Relaxed surfaces of Ti6CN5 (C2/m)

Miller indices refer to the conventional cell with roughly a = 5.2 Å, b = 9.0 Å, c = 5.2 Å, beta = 109.5°. A slab's termination, or an adsorbate's site, needn't be the most stable one. Unless it was free, the lattice is the bulk crystal's, which may come from another functional.

A (131) slab with OH added as an adsorbate (4 C, 1 H, 20 N, 1 O and 24 Ti atoms), relaxed in r2SCAN with the first 24 atoms held:
50
Lattice="6.7178 0 0 2.6939 8.0633 0 0 0 21.1227" pbc="T T F"
C 5.38 2.685 6.048
N 2.692 1.326 6.098
N 1.348 4.037 6.112
N 4.039 5.385 6.118
N 6.714 6.716 6.101
N 2.703 8.05 6.113
Ti 2.02 6.04 6.238
Ti 4.722 0.685 6.256
Ti 7.382 2.017 6.257
Ti 3.369 3.336 6.256
Ti 6.04 4.676 6.255
Ti 4.723 7.402 6.268
N 4.703 0.676 8.216
N 0.675 2.013 8.209
N 3.367 3.348 8.217
N 6.045 4.694 8.215
C 2.021 6.043 8.219
N 4.718 7.392 8.216
Ti 2.689 1.34 8.3
Ti 5.382 2.69 8.302
Ti 1.36 4.053 8.308
Ti 4.018 5.378 8.3
Ti 6.742 6.702 8.302
Ti 2.684 8.033 8.309
Ti 4.71 0.676 10.336
Ti 0.674 1.959 10.334
Ti 3.34 3.325 10.321
Ti 6.055 4.693 10.326
Ti 2.043 6.094 10.328
Ti 4.699 7.429 10.327
C 2.693 1.34 10.405
N 5.379 2.693 10.412
N 8.062 4.036 10.408
N 4.041 5.371 10.416
N 6.727 6.71 10.408
N 2.694 8.061 10.435
Ti 2.688 1.338 12.384
Ti 5.39 2.705 12.374
Ti 8.065 4.048 12.361
Ti 4.052 5.375 12.368
Ti 6.716 6.702 12.364
N 4.696 0.674 12.485
N 7.39 2.015 12.479
N 3.362 3.352 12.502
N 8.737 6.048 12.513
N 4.725 7.391 12.469
C 6.054 4.703 12.569
Ti 9.394 8.051 12.719
O 0.016 0.02 14.568
H 9.125 7.374 15.137

A (131) slab with OH added as an adsorbate (4 C, 1 H, 20 N, 1 O and 24 Ti atoms), relaxed in r2SCAN with the first 24 atoms held:
50
Lattice="6.7178 0 0 2.6939 8.0633 0 0 0 21.1227" pbc="T T F"
C 5.38 2.685 6.048
N 2.692 1.326 6.098
N 1.348 4.037 6.112
N 4.039 5.385 6.118
N 6.714 6.716 6.101
N 2.703 8.05 6.113
Ti 2.02 6.04 6.238
Ti 4.722 0.685 6.256
Ti 7.382 2.017 6.257
Ti 3.369 3.336 6.256
Ti 6.04 4.676 6.255
Ti 4.723 7.402 6.268
N 4.703 0.676 8.216
N 0.675 2.013 8.209
N 3.367 3.348 8.217
N 6.045 4.694 8.215
C 2.021 6.043 8.219
N 4.718 7.392 8.216
Ti 2.689 1.34 8.3
Ti 5.382 2.69 8.302
Ti 1.36 4.053 8.308
Ti 4.018 5.378 8.3
Ti 6.742 6.702 8.302
Ti 2.684 8.033 8.309
Ti 4.692 0.69 10.323
Ti 0.709 2.047 10.334
Ti 3.31 3.343 10.338
Ti 6.09 4.672 10.337
Ti 8.721 6.002 10.323
Ti 4.717 7.42 10.318
C 2.694 1.341 10.405
N 5.379 2.691 10.412
N 8.062 4.03 10.436
N 4.042 5.37 10.415
N 6.723 6.708 10.407
N 9.405 8.055 10.409
Ti 9.396 8.042 12.347
Ti 2.687 1.342 12.386
Ti 5.397 2.702 12.369
Ti 4.045 5.369 12.36
Ti 6.709 6.702 12.37
N 4.713 0.667 12.513
N 0.663 1.984 12.474
N 3.381 3.345 12.48
N 8.736 6.073 12.501
N 4.7 7.395 12.501
C 6.036 4.703 12.56
Ti 8.058 4.058 12.76
O 1.449 3.994 14.604
H 2.254 3.804 15.09

A (131) slab (4 C, 20 N and 24 Ti atoms), relaxed in r2SCAN with the first 24 atoms held:
48
Lattice="6.7178 0 0 2.6939 8.0633 0 0 0 21.1227" pbc="T T F"
C 5.38 2.685 6.048
N 2.692 1.326 6.098
N 1.348 4.037 6.112
N 4.039 5.385 6.118
N 6.714 6.716 6.101
N 2.703 8.05 6.113
Ti 2.02 6.04 6.238
Ti 4.722 0.685 6.256
Ti 7.382 2.017 6.257
Ti 3.369 3.336 6.256
Ti 6.04 4.676 6.255
Ti 4.723 7.402 6.268
N 4.703 0.676 8.216
N 0.675 2.013 8.209
N 3.367 3.348 8.217
N 6.045 4.694 8.215
C 2.021 6.043 8.219
N 4.718 7.392 8.216
Ti 2.689 1.34 8.3
Ti 5.382 2.69 8.302
Ti 1.36 4.053 8.308
Ti 4.018 5.378 8.3
Ti 6.742 6.702 8.302
Ti 2.684 8.033 8.309
Ti 4.685 0.684 10.317
Ti 0.696 2.006 10.323
Ti 3.348 3.329 10.314
Ti 6.047 4.695 10.323
Ti 2.022 6.045 10.322
Ti 4.725 7.417 10.314
C 2.692 1.342 10.407
N 5.383 2.691 10.41
N 8.061 4.037 10.407
N 4.037 5.37 10.414
N 6.726 6.709 10.406
N 9.406 8.057 10.408
Ti 2.694 1.346 12.386
Ti 5.391 2.709 12.368
Ti 8.061 4.05 12.368
Ti 4.047 5.367 12.367
Ti 6.707 6.698 12.367
Ti 9.398 8.047 12.354
N 4.719 0.668 12.521
N 0.676 2 12.502
N 3.365 3.349 12.509
N 8.737 6.06 12.525
N 4.704 7.397 12.505
C 6.048 4.701 12.574

A (10-1) slab with OH added as an adsorbate (4 C, 1 H, 20 N, 1 O and 24 Ti atoms), relaxed in r2SCAN with the first 24 atoms held:
50
Lattice="6.0057 0 0 0 9.013 0 0 0 21.1758" pbc="T T F"
N 1.508 1.483 6.124
N 4.497 1.49 6.141
N 1.499 4.507 6.139
C 4.506 4.507 6.077
N 1.508 7.53 6.124
N 4.497 7.523 6.141
Ti 3.001 0 6.296
Ti 6.005 0 6.265
Ti 3.009 3.018 6.284
Ti 5.999 3.02 6.282
Ti 3.009 5.995 6.284
Ti 5.999 5.993 6.282
C 0 0 8.246
N 3.001 0 8.249
N 3.004 3.006 8.233
N 6.004 3.008 8.24
N 3.004 6.007 8.233
N 6.004 6.005 8.24
Ti 1.486 1.481 8.332
Ti 4.518 1.479 8.33
Ti 1.494 4.507 8.327
Ti 4.51 4.507 8.335
Ti 1.486 7.532 8.332
Ti 4.518 7.534 8.33
Ti 0.003 0.001 10.349
Ti 3 -0.001 10.343
N 1.501 1.503 10.434
N 4.502 1.503 10.441
Ti 3.01 3.048 10.361
Ti 5.991 3.051 10.36
C 1.5 4.506 10.43
Ti 3.016 5.96 10.364
Ti 5.996 5.965 10.36
N 1.504 7.509 10.434
N 4.502 7.51 10.44
N 4.504 4.506 10.458
Ti 1.505 1.482 12.387
Ti 4.494 1.495 12.396
Ti 1.499 4.504 12.414
Ti 1.508 7.53 12.385
Ti 4.502 7.521 12.392
N 2.995 3 12.497
N 6.004 3.017 12.526
N 0.006 6.003 12.511
N 3.001 6.006 12.519
N 0.004 9.012 12.531
C 3 0 12.59
Ti 4.51 4.503 12.763
O 4.503 4.494 14.609
H 3.937 5.018 15.178

A (10-1) slab with OH added as an adsorbate (4 C, 1 H, 20 N, 1 O and 24 Ti atoms), relaxed in r2SCAN with the first 24 atoms held:
50
Lattice="6.0057 0 0 0 9.013 0 0 0 21.1758" pbc="T T F"
N 1.508 1.483 6.124
N 4.497 1.49 6.141
N 1.499 4.507 6.139
C 4.506 4.507 6.077
N 1.508 7.53 6.124
N 4.497 7.523 6.141
Ti 3.001 0 6.296
Ti 6.005 0 6.265
Ti 3.009 3.018 6.284
Ti 5.999 3.02 6.282
Ti 3.009 5.995 6.284
Ti 5.999 5.993 6.282
C 0 0 8.246
N 3.001 0 8.249
N 3.004 3.006 8.233
N 6.004 3.008 8.24
N 3.004 6.007 8.233
N 6.004 6.005 8.24
Ti 1.486 1.481 8.332
Ti 4.518 1.479 8.33
Ti 1.494 4.507 8.327
Ti 4.51 4.507 8.335
Ti 1.486 7.532 8.332
Ti 4.518 7.534 8.33
Ti 0.014 5.986 10.341
Ti 2.987 5.986 10.342
Ti 0.026 0.027 10.358
Ti 2.966 0.037 10.363
N 4.501 1.5 10.444
Ti 0.04 2.993 10.368
Ti 2.967 2.998 10.364
C 1.501 4.504 10.426
N 4.504 4.501 10.424
N 1.501 7.518 10.434
N 4.498 7.518 10.439
N 1.501 1.504 10.453
Ti 4.506 1.491 12.402
Ti 1.502 4.502 12.413
Ti 4.505 4.513 12.372
Ti 1.498 7.522 12.392
Ti 4.494 7.521 12.381
N 3.027 3.026 12.506
N 5.986 3.035 12.504
N 3.01 5.995 12.528
N 5.997 5.988 12.543
N 5.998 8.997 12.515
C 3.008 9.004 12.594
Ti 1.511 1.478 12.782
O 1.4 1.617 14.626
H 1.983 1.111 15.196

A (10-1) slab (4 C, 20 N and 24 Ti atoms), relaxed in r2SCAN with the first 24 atoms held:
48
Lattice="6.0057 0 0 0 9.013 0 0 0 21.1758" pbc="T T F"
N 1.508 1.483 6.124
N 4.497 1.49 6.141
N 1.499 4.507 6.139
C 4.506 4.507 6.077
N 1.508 7.53 6.124
N 4.497 7.523 6.141
Ti 3.001 0 6.296
Ti 6.005 0 6.265
Ti 3.009 3.018 6.284
Ti 5.999 3.02 6.282
Ti 3.009 5.995 6.284
Ti 5.999 5.993 6.282
C 0 0 8.246
N 3.001 0 8.249
N 3.004 3.006 8.233
N 6.004 3.008 8.24
N 3.004 6.007 8.233
N 6.004 6.005 8.24
Ti 1.486 1.481 8.332
Ti 4.518 1.479 8.33
Ti 1.494 4.507 8.327
Ti 4.51 4.507 8.335
Ti 1.486 7.532 8.332
Ti 4.518 7.534 8.33
Ti 2.996 0 10.342
Ti 0.013 3.025 10.345
Ti 2.988 3.027 10.347
Ti 0.013 5.989 10.345
Ti 2.988 5.987 10.346
Ti 0.004 0 10.351
N 1.502 1.498 10.434
N 4.502 1.501 10.441
C 1.5 4.507 10.427
N 4.504 4.507 10.425
N 1.502 7.515 10.434
N 4.502 7.512 10.441
Ti 1.509 1.486 12.395
Ti 4.498 1.487 12.392
Ti 1.502 4.507 12.412
Ti 4.507 4.506 12.38
Ti 1.506 7.527 12.395
Ti 4.496 7.525 12.393
N 0.002 0 12.538
N 3.01 3.018 12.533
N 3.009 5.995 12.533
C 3 0 12.598
N 5.998 3.026 12.552
N 5.997 5.988 12.552
